Relaxed structures: Ir3Cr on amorphous HfO2

The learned potential PET-MAD made the oxide and the electrode by melting and quenching. DFT then relaxed the atoms toward forces of 0.1 eV/Å.

A periodic stack of oxide and electrode (Cr22Hf42Ir67O84), relaxed in r2SCAN:
215
Lattice="10.5 0 0 0 10.5 0 0 0 26.9075" pbc="T T T"
Hf 2.257 0.81 0.018
O 0.406 10.237 0.042
O 9.305 3.389 0.13
Hf 4.294 5.949 0.131
Hf 5.854 0.45 0.257
O 7.306 9.467 0.823
Hf 7.234 7.272 0.939
O 1.736 2.54 1.108
O 0.536 7.952 1.128
O 0.928 4.949 1.629
O 5.907 5.938 1.574
O 9.393 0.969 1.693
O 3.699 4.655 1.662
O 4.916 9.895 1.768
O 3.608 7.236 1.851
O 2.238 10.255 1.871
O 6.486 1.402 2.139
Hf 0.241 9.783 2.098
O 8.826 6.63 2.259
Hf 0.275 6.549 2.525
Hf 2.273 3.689 2.664
Hf 7.118 9.929 2.832
O 6.77 7.975 2.921
Hf 3.603 9.005 2.936
O 9.059 9.061 3.072
Hf 4.624 5.854 3.172
Hf 9.361 1.935 3.452
O 1.32 8.139 3.5
Hf 5.202 1.94 3.569
O 3.194 2.033 3.552
O 5.464 3.965 3.713
O 0.566 3.201 3.804
O 0.311 0.439 3.89
O 8.273 3.491 4.141
O 2.846 5.069 4.151
Hf 8.376 7.456 4.235
O 5.48 10.461 4.184
O 4.468 7.506 4.349
O 8.134 0.605 4.397
O 9.99 6.014 4.439
O 2.752 10.001 4.672
O 6.902 6.082 4.836
Hf 1.812 1.349 5.083
Hf 9.902 4.179 5.333
Hf 6.583 4.089 5.435
O 5.937 2.119 5.48
Hf 1.458 8.589 5.47
O 7.134 8.682 5.501
O 9.876 8.551 5.569
O 10.117 2.013 5.685
Hf 9.475 0.065 5.916
Hf 6.114 0.125 6.145
O 2.692 2.933 6.093
Hf 5.725 7.288 6.094
O 2.258 6.999 6.172
Hf 2.679 5.089 6.295
O 4.887 5.174 6.272
O 4.764 9.057 6.453
O 1.024 10.45 6.484
O 8.295 4.242 6.567
O 0.682 4.577 6.796
O 7.902 0.409 7.084
Cr 2.905 2.335 7.822
Ir 9.273 8.107 7.99
Cr 1.998 0.449 8.1
Cr 5.147 4.921 8.23
Cr 4.362 9.157 8.156
Cr 7.814 4.217 8.295
Ir 4.57 0.852 8.603
Cr 0.266 4.206 8.632
Ir 7.124 6.657 8.585
Cr 8.322 10.431 8.836
Ir 2.861 5.161 9.004
Ir 2.206 8.604 8.978
Ir 6.518 2.49 9.197
Ir 0.577 6.68 9.282
Ir 4.571 7.097 9.301
Ir 9.115 2.458 9.464
Ir 1.222 2.101 9.648
Ir 6.396 9.215 9.591
Ir 0.048 10.162 9.703
Ir 4.092 3.149 9.909
Ir 9.02 5.257 10.081
Cr 8.853 8.026 10.208
Ir 6.329 4.822 10.382
Cr 2.973 9.957 10.722
Ir 1.033 4.631 10.86
Ir 7.608 0.728 10.96
Ir 5.03 0.737 11.216
Ir 2.719 6.844 11.191
Ir 6.772 7.148 11.244
Cr 0.519 8.043 11.32
Cr 7.639 3.071 11.515
Ir 4.709 8.527 11.743
Ir 10.024 1.662 11.757
Ir 2.692 1.964 11.865
Ir 9.198 9.614 12.133
Ir 1.208 10.267 12.227
Ir 3.196 4.562 12.294
Ir 5.218 3.088 12.351
Ir 9.103 6.839 12.386
Ir 9.503 4.176 12.544
Ir 6.979 5.014 13.058
Ir 6.517 10.172 13.091
Ir 1.064 5.949 13.172
Cr 1.178 3.374 13.339
Ir 3.72 10.352 13.32
Ir 4.71 6.452 13.563
Cr 7.024 7.804 13.597
Cr 2.85 8.024 13.551
Ir 0.359 8.377 13.81
Ir 7.1 2.427 13.931
Cr 1.533 0.727 14.444
Ir 9.673 1.97 14.354
Ir 3.526 2.256 14.457
Cr 5.372 4.121 14.72
Ir 8.808 9.84 14.662
Ir 2.879 4.81 14.835
Cr 5.377 0.868 14.942
Ir 5.168 8.748 15.002
Ir 9.741 4.582 15.135
Ir 8.877 7.142 15.057
Ir 6.484 6.224 15.491
Ir 1.261 2.89 15.734
Ir 1.966 9.117 15.671
Ir 1 6.559 15.781
Cr 3.497 7.1 15.756
Ir 7.541 1.06 16.093
Ir 7.296 3.801 16.297
Ir 0.068 0.605 16.443
Cr 7.454 9.042 16.548
Ir 2.759 0.865 16.728
Cr 9.468 2.735 16.769
Ir 4.994 2.455 16.881
Ir 9.969 8.557 16.88
Ir 4.717 5.081 17.079
Ir 5.291 10.347 17.123
Cr 9.054 6.222 17.337
Ir 5.453 7.722 17.421
Ir 0.377 4.635 17.645
Ir 2.807 3.568 17.791
Ir 2.516 6.227 17.84
Ir 3.242 8.891 17.866
Ir 6.919 5.722 18.177
Cr 7.173 2.091 18.323
Ir 8.694 0.171 18.37
Ir 1.045 9.807 18.485
Ir 0.384 2.045 18.625
Ir 8.072 7.953 18.614
Ir 8.606 3.818 18.676
Ir 0.32 7.146 18.814
O 6.13 1.816 19.812
Hf 4.599 3.213 19.918
O 8.839 0.006 20.427
Hf 1.65 4.04 20.487
O 0.834 5.904 20.549
O 3.518 4.929 20.6
O 8.229 7.567 20.685
O 0.407 2.357 20.813
O 3.304 2.203 20.936
O 6.041 9.274 20.916
Hf 0.27 0.278 20.953
Hf 7.005 0.476 21.08
O 2.188 10.209 21.474
O 5.521 3.802 21.616
Hf 9.8 6.68 21.555
O 6.569 5.968 21.912
O 0.027 8.762 21.889
O 9.191 4.612 22.046
Hf 4.565 5.685 22.186
Hf 6.88 8.012 22.199
O 7.964 2.15 22.281
Hf 3.668 0.848 22.48
O 5.638 0.937 22.606
O 1.453 3.965 22.578
Hf 7.258 4.072 22.579
O 2.857 6.73 22.611
Hf 1.982 8.533 22.629
O 10.345 0.82 22.931
O 7.737 9.906 22.883
Hf 10.142 2.884 23.03
O 8.6 7.467 23.316
O 0.462 6.619 23.364
O 5.339 7.517 23.449
O 3.608 9.486 23.404
O 3.972 4.678 23.754
Hf 9.585 9.324 23.819
O 3.245 1.851 24.066
Hf 1.953 5.366 24.081
Hf 7.183 1.09 24.154
O 6.207 2.975 24.305
O 7.801 5.006 24.302
O 1.118 9.141 24.294
O 8.773 2.51 24.629
O 0.104 4.29 24.629
Hf 9.413 6.23 24.87
Hf 4.535 8.577 25.008
O 8.708 0.036 25.15
Hf 4.292 3.151 25.151
O 5.801 10.225 25.251
O 3.09 7.031 25.526
O 9.725 8.117 25.522
O 0.807 1.966 25.829
O 2.717 4.307 25.89
Hf 7.505 3.913 25.953
O 0.757 6.103 25.989
Hf 1.25 8.183 26.139
O 2.979 9.526 26.188
O 5.512 4.444 26.322
O 7.217 1.775 26.418
Hf 9.461 1.334 26.478
O 5.586 7.49 26.467
O 8.172 5.907 26.568
O 4.19 1.65 26.709
Hf 0.762 3.946 26.661

A periodic stack of oxide and electrode (Cr22Hf42Ir67O84), relaxed in r2SCAN:
215
Lattice="10.5 0 0 0 10.5 0 0 0 26.6066" pbc="T T T"
O 0.671 0.694 0.056
Hf 5.326 2.907 0.139
O 6.462 8.689 0.141
O 9.079 8.031 0.391
Hf 7.574 10.369 0.376
O 4.467 1.007 0.476
O 7.057 1.766 0.706
O 0.869 5.503 0.981
Hf 2.366 7.211 0.962
O 3.678 8.84 1.039
O 3.825 3.244 1.53
O 9.375 2.797 1.691
O 9.202 10.335 1.683
O 6.757 6.679 1.805
O 2.244 0.632 1.858
O 6.122 3.879 1.869
O 4.049 6.418 1.909
Hf 5.383 8.197 1.88
Hf 0.26 1.22 1.974
O 1.205 8.17 2.221
O 6.603 9.843 2.21
Hf 9.777 8.39 2.385
Hf 3.984 1.37 2.486
Hf 10.21 4.554 2.485
O 9.268 6.429 2.52
Hf 7.503 2.637 2.625
O 1.013 2.957 2.932
Hf 4.379 4.663 2.902
O 5.93 1.457 3.41
O 8.293 4.348 3.461
Hf 7.496 6.266 3.677
O 0.288 0.16 3.784
O 2.612 5.149 3.755
O 8.365 8.456 3.938
O 3.673 2.74 4.034
O 5.74 8.159 3.98
O 3.646 10.441 3.983
O 8.379 1.331 4.14
Hf 7.048 10.245 4.157
O 5.781 5.179 4.323
O 0.223 5.04 4.413
O 0.415 8.003 4.574
Hf 1.767 3.349 4.772
Hf 1.835 9.725 4.769
O 2.946 7.924 4.864
Hf 1.704 6.341 5.112
O 1.978 1.411 5.446
O 8.291 6.381 5.55
Hf 9.846 1.028 5.596
O 10.32 2.965 5.617
Hf 4.103 1.242 5.665
Hf 4.673 8.525 5.696
O 5.709 10.363 5.661
Hf 9.414 8.071 5.909
O 8.397 9.937 5.962
O 7.48 3.867 6.221
Hf 9.305 4.615 6.243
O 2.32 4.737 6.248
O 4.726 3.026 6.312
O 0.449 9.853 6.335
O 5.037 6.732 6.41
O 3.276 9.924 6.448
Hf 5.713 4.79 6.496
O 0.152 6.391 6.541
Cr 8.266 10.117 7.835
Cr 0.529 10.397 8.19
Ir 9.367 1.906 8.301
Ir 4.394 2.651 8.339
Ir 2.796 4.842 8.303
Cr 0.307 6.304 8.371
Ir 7.082 3.526 8.46
Ir 4.857 7.133 8.471
Ir 2.901 9.465 8.455
Ir 1.734 1.814 8.72
Ir 7.413 6.247 8.732
Ir 9.313 8.115 8.883
Ir 6.738 0.988 8.964
Ir 9.452 4.492 9.107
Cr 2.183 7.295 9.124
Ir 6.74 8.824 9.222
Cr 5.073 4.803 9.626
Cr 9.3 0.073 9.864
Cr 1.173 4.783 9.988
Ir 4.334 0.656 10.061
Ir 0.924 9.203 10.262
Cr 4.215 8.702 10.406
Cr 5.702 2.766 10.5
Cr 3.369 6.208 10.481
Ir 3.204 3.399 10.582
Ir 0.039 2.405 10.652
Ir 7.427 4.58 10.774
Ir 5.897 6.863 10.82
Ir 0.256 6.829 11.005
Ir 8.034 1.89 11.129
Ir 1.965 0.888 11.17
Cr 6.536 10.303 11.203
Ir 8.638 8.786 11.494
Ir 9.979 4.506 12.1
Ir 4.989 4.505 12.305
Ir 8.321 6.452 12.349
Cr 10.379 10.375 12.311
Ir 2.127 5.367 12.398
Cr 3.782 1.94 12.454
Ir 4.445 10.029 12.455
Ir 4.022 7.336 12.605
Ir 6.077 1.789 12.838
Ir 1.59 8.333 12.775
Ir 1.512 2.833 12.9
Ir 6.41 8.437 13
Ir 8.002 0.05 13.239
Ir 9.569 2.114 13.309
Ir 7.562 3.943 13.27
Cr 0.141 6.394 13.515
Ir 2.165 0.286 13.722
Ir 9.675 8.626 13.983
Ir 3.305 3.96 14.405
Ir 7.334 6.372 14.61
Ir 10.421 4.225 14.715
Ir 4.883 5.975 14.693
Ir 2.434 6.775 14.736
Cr 5.665 3.642 14.84
Ir 4.376 1.458 14.877
Ir 3.994 9.073 14.855
Cr 10.454 0.387 14.955
Ir 7.444 1.808 15.096
Ir 7.427 8.945 15.401
Cr 1.454 8.962 15.44
Ir 1.72 2.229 15.56
Ir 8.096 4.242 15.854
Ir 10.451 6.651 15.888
Cr 1.737 4.782 16.29
Ir 9.767 2.274 16.52
Ir 5.468 7.746 16.645
Ir 9.692 9.097 16.623
Ir 5.581 10.351 16.679
Cr 8.08 6.85 16.807
Ir 5.879 5.163 16.943
Ir 5.751 2.442 17.008
Cr 3.329 9.21 17.134
Ir 3.33 6.536 17.154
Ir 0.987 0.294 17.252
Ir 3.448 1.149 17.337
Ir 8.014 0.643 17.368
Cr 10.151 4.642 17.383
Ir 3.679 3.887 17.746
Ir 1.286 8.016 17.775
Ir 1.324 2.87 18.036
Ir 7.326 8.786 18.078
Ir 7.937 3.366 18.279
Ir 1.566 5.51 18.671
Ir 9.667 6.622 18.668
Ir 7.127 6.071 18.912
Cr 5.565 3.984 19.073
O 8.92 2.531 19.927
O 1.645 2.371 20.037
O 6.973 9.689 20.018
Hf 3.462 1.514 20.052
O 5.48 2.206 20.143
Hf 7.38 1.195 20.29
O 4.662 7.513 20.617
O 3.796 10.226 20.658
O 0.574 0.026 20.841
O 5.075 4.555 20.784
Hf 8.492 4.557 20.77
O 2.154 5.597 20.862
O 7.328 6.312 20.951
Hf 5.396 9.229 21.125
Hf 0.03 1.935 21.158
O 10.397 4.151 21.234
O 9.8 7.261 21.401
Hf 3.924 6.022 21.588
O 8.753 0.896 21.878
O 7.422 3.368 21.962
Hf 0.193 9.054 22.017
O 6.182 0.801 22.072
O 3.534 2.12 22.131
Hf 5.393 2.977 22.166
Hf 0.592 5.812 22.171
O 1.734 7.749 22.357
Hf 7.911 7.134 22.667
O 6.218 8.491 22.844
O 0.854 2.079 22.985
O 4.083 4.366 23.043
O 8.985 5.353 22.962
O 8.956 8.907 23.109
O 6.452 5.587 23.537
O 3.998 6.95 23.517
Hf 7.561 0.97 23.621
O 1.53 4.801 23.651
Hf 2.578 2.962 23.804
O 0.731 9.689 23.942
O 6.29 2.598 24.089
Hf 7.806 4.155 24.226
O 8.899 2.405 24.29
Hf 2.292 7.906 24.322
O 0.279 6.951 24.4
Hf 4.72 5.375 24.741
Hf 0.187 1.377 24.831
O 7.845 7.589 24.803
Hf 5.618 8.635 24.793
O 2.429 1.254 24.916
O 3.724 9.277 24.908
O 6.502 10.435 25.004
Hf 9.735 8.612 25.085
O 8.994 0.054 25.327
O 3.921 3.605 25.419
O 0.785 3.222 25.472
Hf 0.592 5.167 25.571
O 2.6 6.276 25.676
O 8.978 5.18 25.761
O 6.459 4.554 25.891
O 5.445 6.863 25.86
O 1.484 8.615 26.167
Hf 7.461 6.523 26.482
Hf 2.673 10.468 26.473

A periodic stack of oxide and electrode (Cr22Hf42Ir67O84), relaxed in r2SCAN:
215
Lattice="10.5 0 0 0 10.5 0 0 0 26.4064" pbc="T T T"
Hf 2.935 7.092 0.007
O 1.106 0.643 0.104
Hf 0.954 4.247 0.31
O 7.62 3.278 0.636
O 9.312 6.184 0.827
Hf 5.971 9.719 0.79
O 6.715 5.679 1.012
O 10.144 3.021 1.225
O 4.711 3.064 1.218
O 1.459 6.143 1.235
O 4.129 0.506 1.35
O 7.278 8.11 1.424
Hf 10.195 0.9 1.479
O 2.512 8.772 1.508
Hf 6.424 2.082 1.789
O 4.021 6.388 1.754
O 9.845 9.24 1.842
O 2.215 3.763 1.898
Hf 8.308 4.69 1.962
O 7.268 0.201 2.096
Hf 0.021 7.319 2.214
O 5.1 8.775 2.361
O 1.492 1.076 2.571
Hf 5.918 6.893 2.569
Hf 3.446 2.111 2.713
Hf 2.727 5.39 3.023
O 7.933 2.893 3.055
O 9.684 5.683 3.247
Hf 3.317 8.743 3.334
Hf 8.262 9.45 3.343
O 5.354 1.822 3.5
O 7.097 5.424 3.484
O 9.629 0.694 3.566
O 1.687 7.17 3.58
O 3.926 4.046 3.821
O 7.147 7.914 4.039
O 3.884 10.448 4.13
O 4.388 7.09 4.224
O 9.697 8.057 4.17
Hf 1.011 0.887 4.498
O 2.527 2.136 4.606
Hf 8.372 6.427 4.739
O 1.571 9.49 4.653
O 7.45 0.223 4.779
Hf 8.388 2.121 4.782
O 1.69 4.824 5.053
Hf 5.437 0.598 5.222
O 10.327 2.372 5.402
O 8.556 4.278 5.567
Hf 0.984 7.805 5.553
O 6.656 2.469 5.757
Hf 3.255 3.646 5.76
O 10.001 6.347 6.102
O 5.311 9.152 6.052
Hf 0.091 4.258 6.284
O 4.768 4.946 6.264
O 6.862 6.369 6.28
Hf 4.803 7.135 6.265
O 2.751 7.22 6.32
O 4.287 1.817 6.513
Hf 6.689 4.257 6.664
O 1.75 3.298 7.15
Cr 9.753 7.061 7.853
Ir 0.394 9.117 7.947
Ir 5.867 9.624 7.978
Cr 4.855 1.446 8.159
Ir 1.963 6.924 8.291
Ir 7.296 7.102 8.265
Ir 2.269 0.507 8.549
Ir 7.345 1.373 8.523
Ir 9.099 3.217 8.54
Ir 8.427 9.431 8.526
Ir 10.162 0.9 8.927
Cr 1.133 2.974 8.87
Ir 5.8 3.674 9.023
Ir 0.059 5.301 9.146
Ir 4.372 7.665 9.141
Ir 3.442 5.045 9.376
Cr 8.104 5.049 9.544
Cr 2.26 8.888 9.567
Ir 3.501 2.421 9.863
Ir 4.335 10.187 9.983
Ir 5.8 5.905 10.159
Ir 8.919 7.336 10.28
Ir 6.582 8.598 10.399
Ir 8.267 0.388 10.723
Ir 6.081 1.821 10.761
Ir 0.204 9.418 10.779
Ir 1.332 1.326 10.891
Ir 1.098 6.899 10.913
Cr 9.736 2.741 11.118
Ir 1.478 4.109 11.104
Ir 7.23 4.018 11.55
Ir 3.553 6.384 11.573
Ir 4.579 3.907 11.706
Ir 9.574 5.166 11.783
Cr 3.996 1.213 12.048
Ir 2.61 9.619 12.025
Ir 7.059 6.676 12.277
Cr 4.867 8.286 12.315
Ir 6.138 10.367 12.331
Ir 8.473 8.884 12.396
Ir 9.916 0.599 12.701
Cr 8.594 2.647 13.102
Ir 0.502 8.361 13.125
Ir 1.087 2.563 13.256
Ir 1.123 5.769 13.292
Ir 6.045 2.426 13.412
Cr 3.045 4.371 13.471
Ir 4.954 5.964 13.836
Ir 2.933 7.685 13.827
Ir 8.927 6.81 14.147
Ir 3.526 2.169 14.195
Ir 7.24 4.701 14.186
Ir 6.512 8.416 14.23
Ir 4.243 9.939 14.168
Ir 7.692 0.515 14.329
Ir 1.459 0.118 14.406
Ir 9.88 4.238 14.383
Cr 9.909 1.636 15.024
Ir 9.632 9.447 15.023
Cr 5.165 3.931 15.355
Cr 7.518 2.657 15.647
Cr 1.653 3.264 15.615
Ir 2.772 5.626 15.557
Ir 0.695 7.272 15.556
Cr 4.552 7.698 15.702
Ir 5.496 1.293 15.836
Cr 6.552 6.439 15.903
Ir 2.619 9.091 16.215
Cr 8.676 5.132 16.304
Ir 2.782 1.208 16.431
Ir 8.731 7.502 16.62
Ir 8.25 0.474 16.888
Cr 0.281 0.886 16.911
Ir 0.59 4.947 16.902
Ir 6.433 8.922 16.889
Ir 9.303 2.965 17.322
Ir 4.613 5.761 17.384
Ir 0.197 8.997 17.414
Ir 6.811 4.387 17.543
Ir 4.461 3.041 17.55
Ir 2.075 7.077 17.772
Ir 1.467 2.613 18.037
Cr 4.289 8.334 18.028
Ir 4.638 0.273 18.111
Cr 6.794 1.983 18.071
Cr 6.891 6.849 18.177
Ir 2.083 10.306 18.541
Ir 8.396 8.793 18.789
Cr 6.708 10.321 19.064
O 4.04 3.972 19.692
O 1.221 6.735 19.664
O 4.109 7.835 19.816
O 6.615 6.364 20.007
O 6.753 2.558 20.059
O 1.255 3.156 20.061
Hf 4.645 2.184 20.238
O 0.865 10.314 20.192
O 9.43 4.936 20.32
Hf 7.547 4.537 20.535
Hf 4.439 5.877 20.452
Hf 0.873 5.003 20.638
Hf 0.638 8.383 20.637
O 9.134 8.574 20.714
O 6.484 10.176 20.869
O 3.227 0.969 21.145
Hf 0.733 1.539 21.095
Hf 4.125 9.449 21.087
O 9.317 1.472 21.331
Hf 7.297 7.909 21.298
O 2.797 5.575 21.616
O 5.641 4.91 21.742
O 2.331 8.858 21.8
Hf 7.391 1.522 21.876
O 5.25 7.749 21.973
O 5.322 1.949 22.166
O 7.991 6.188 22.287
O 7.704 3.491 22.376
O 0.285 7.474 22.534
O 0.558 4.774 22.602
O 1.478 1.873 22.91
O 4.562 10.002 23.048
O 7.308 8.823 23.095
Hf 3.584 1.406 23.243
Hf 6.603 4.925 23.512
O 3.578 3.547 23.612
Hf 2.387 5.178 23.649
Hf 9.725 6.012 23.672
Hf 1.523 8.663 23.75
O 10.382 10.088 23.719
O 7.629 0.889 23.757
Hf 5.422 8.405 23.97
O 3.046 7.138 24.083
O 2.353 10.427 24.272
Hf 8.579 9.674 24.491
O 6.008 6.547 24.627
Hf 0.519 1.448 24.691
O 9.636 2.815 24.678
O 6.049 3.462 24.801
O 8.231 5.218 24.792
O 9.18 7.703 24.816
O 0.741 5.554 24.978
O 3.987 1.385 25.252
Hf 7.79 2.304 25.307
O 1.821 2.942 25.534
O 6.885 8.898 25.52
Hf 4.18 3.311 25.686
O 3.214 5.141 25.742
O 1.577 8.437 25.73
O 4.377 8.743 25.907
O 9.115 0.621 25.984
Hf 7.662 6.889 26.076
O 6.443 1.079 26.363
Hf 2.874 10.223 26.352

A periodic stack of oxide and electrode (Cr22Hf42Ir67O84), relaxed in r2SCAN:
215
Lattice="10.5 0 0 0 10.5 0 0 0 26.2022" pbc="T T T"
O 9.501 0.417 0.086
Hf 3.003 7.334 0.142
O 8.989 8.404 0.087
O 4.735 0.646 0.247
Hf 3.131 2.166 0.533
Hf 7.291 7.301 0.65
O 1.234 1.382 0.795
O 4.115 5.869 1.038
O 7.115 10.389 1.031
O 8.866 2.976 1.099
O 9.027 6.066 1.066
O 1.349 6.515 1.313
O 3.016 9.139 1.256
Hf 6.989 2.018 1.531
O 5.111 3.057 1.563
O 6.667 5.492 1.671
O 5.563 7.988 1.668
O 0.544 9.51 1.804
Hf 5 9.974 1.839
O 2.713 3.677 2.041
Hf 9.064 9.733 1.988
O 3.337 1.093 2.394
Hf 8.725 4.61 2.378
O 7.984 8.076 2.555
O 8.526 0.955 2.829
O 0.138 4.019 2.845
Hf 1.777 5.386 2.912
Hf 5.18 6.217 2.872
O 7.305 3.328 3.046
Hf 2.076 10.104 3.025
O 5.772 0.98 3.076
Hf 4.055 2.903 3.387
O 3.299 6.646 3.54
O 4.141 9.567 3.737
O 1.066 1.069 3.912
O 5.274 4.466 4.093
O 9.425 9.393 4.145
O 8.251 5.628 4.224
Hf 0.568 2.857 4.467
O 2.455 3.943 4.52
O 0.597 5.949 4.454
O 5.774 7.371 4.466
Hf 7.783 7.907 4.502
Hf 8.491 0.808 4.809
O 9.101 2.811 4.785
O 1.862 8.88 4.791
Hf 7.089 3.798 5.032
Hf 5.316 0.349 5.1
O 7.085 9.733 5.115
O 4.002 1.876 5.186
Hf 3.776 7.991 5.17
O 6.786 1.833 5.383
Hf 0.167 9.099 5.865
Hf 9.87 5.635 5.989
O 9.207 7.59 5.978
O 10.066 0.516 6.056
O 0.557 3.819 6.325
O 3.64 6.397 6.343
O 4.415 9.497 6.311
Hf 2.459 4.753 6.529
O 8.202 4.581 6.552
O 1.037 6.237 7.058
Ir 3.854 2.501 7.192
Ir 9.579 0.857 8.072
Ir 5.707 3.904 8.097
Ir 4.607 0.085 8.248
Cr 8.226 3.671 8.212
Ir 8.275 8.888 8.174
Ir 4.28 6.22 8.44
Ir 0.308 3.147 8.49
Ir 0.579 9.225 8.486
Ir 6.987 1.547 8.669
Cr 1.119 6.696 8.813
Ir 5.661 8.345 8.904
Ir 3.004 8.584 9.026
Ir 2.37 1.36 9.061
Ir 7.04 5.957 9.115
Ir 2.74 3.975 9.228
Cr 9.693 7.508 9.461
Cr 4.675 2.215 9.569
Ir 9.59 5.202 9.596
Cr 8.384 10.321 10.024
Ir 9.041 2.128 10.216
Cr 7.194 3.661 10.207
Ir 4.99 4.791 10.429
Ir 0.47 0.322 10.598
Ir 5.771 0.295 10.622
Cr 3.199 6.707 10.563
Ir 7.491 8.169 10.625
Ir 1.047 2.86 11.005
Ir 1.129 8.261 11.001
Ir 1.222 5.528 11.227
Ir 3.087 10.241 11.178
Ir 5.029 8.465 11.439
Ir 7.143 5.586 11.755
Ir 9.321 4.091 11.936
Ir 9.465 6.802 11.897
Ir 5.277 2.432 12.051
Ir 3.143 4.005 12.089
Ir 9.273 9.42 12.271
Ir 7.46 0.975 12.491
Ir 4.657 6.121 12.606
Ir 10.007 1.568 12.737
Cr 3.022 7.907 12.787
Cr 1.249 10.291 12.848
Cr 2.928 1.66 12.865
Cr 4.813 0.11 13.016
Cr 7.114 8.039 12.96
Cr 7.262 3.555 13.268
Ir 0.82 3.956 13.6
Ir 0.741 7.914 13.577
Cr 2.47 5.801 13.772
Ir 4.701 3.922 14.218
Ir 5.01 8.317 14.162
Cr 8.978 4.834 14.252
Ir 6.609 5.975 14.331
Cr 7.492 9.854 14.313
Cr 6.151 1.873 14.534
Ir 8.827 7.464 14.503
Ir 2.783 9.802 14.598
Ir 1.191 1.635 14.809
Ir 9.923 9.992 14.778
Ir 8.572 1.827 14.884
Ir 3.826 1.571 15.227
Ir 0.657 6.018 15.434
Cr 2.414 3.84 15.518
Cr 2.662 7.565 15.587
Ir 7.121 3.865 15.808
Ir 4.38 6.013 15.817
Ir 5.627 10.288 15.856
Ir 10.247 3.556 15.981
Ir 6.373 7.76 16.401
Ir 8.36 6.037 16.573
Ir 9.935 8.201 16.771
Ir 0.942 10.443 16.803
Ir 4.631 3.527 16.883
Ir 8.086 9.99 16.855
Ir 6.904 1.788 17.237
Cr 9.705 1.431 17.34
Ir 3.441 10.126 17.332
Ir 2.593 2.15 17.571
Ir 2.376 4.96 17.591
Ir 1.798 8.036 17.584
Ir 6.2 5.527 17.88
Ir 8.432 3.903 18.049
Ir 10.45 5.791 18.041
Ir 4.352 7.529 17.988
Cr 8.07 7.888 18.219
Cr 4.891 1.442 18.325
Ir 5.977 9.574 18.312
Ir 0.506 3.307 18.553
O 9.965 1.558 19.193
Hf 1.304 0.445 19.616
O 0.994 9.035 19.634
O 3.717 8.041 19.875
Hf 7.597 1.609 19.971
O 5.47 1.825 20.02
O 8.016 3.575 20.063
O 5.844 5.465 20.079
O 8.315 7.601 20.099
Hf 10.495 7.436 20.183
Hf 3.94 6.083 20.404
O 6.019 9.479 20.448
O 8.593 0.006 20.786
O 3.042 0.514 20.787
O 3.155 4.188 20.845
Hf 1.006 4.383 20.931
Hf 7.694 5.468 21.004
O 1.694 6.477 20.998
O 9.737 5.537 21.292
Hf 4.051 2.401 21.438
O 0.636 0.605 21.534
Hf 4.207 9.17 21.473
Hf 7.57 8.936 21.663
O 10.322 3.087 22.032
O 10.353 8.171 22.025
O 7.598 1.838 22.057
O 4.327 7.007 22.135
O 7.151 6.98 22.352
Hf 9.493 1.109 22.525
O 5.245 3.202 22.714
O 2.462 8.97 22.678
O 4.26 0.535 22.834
O 2.526 2.547 22.827
O 7.74 4.478 22.837
O 1.284 4.999 22.937
O 5.745 9.042 22.919
Hf 2.115 0.519 22.967
Hf 1.245 7.261 23.04
O 8.537 9.865 23.3
Hf 9.693 4.545 23.396
Hf 6.874 2.721 23.733
Hf 5.651 7.078 23.831
O 9.993 6.564 23.97
O 0.4 0.629 24.162
O 9.035 2.473 24.203
Hf 2.801 4.23 24.178
O 4.528 5.433 24.397
O 6.556 0.801 24.505
Hf 4.807 10.175 24.595
O 4.148 8.19 24.923
O 2.767 0.262 24.984
O 2.046 6.025 25.027
Hf 7.98 10.005 25.198
O 4.158 3.202 25.349
O 6.726 6.071 25.337
O 1.185 8.243 25.311
O 6.565 8.606 25.275
O 10.082 4.522 25.413
O 1.698 3.18 25.47
O 6.806 3.152 25.789
Hf 10.248 2.515 25.92
Hf 10.473 6.516 25.92
Hf 1.021 10.149 25.959
Hf 5.453 4.604 26.157
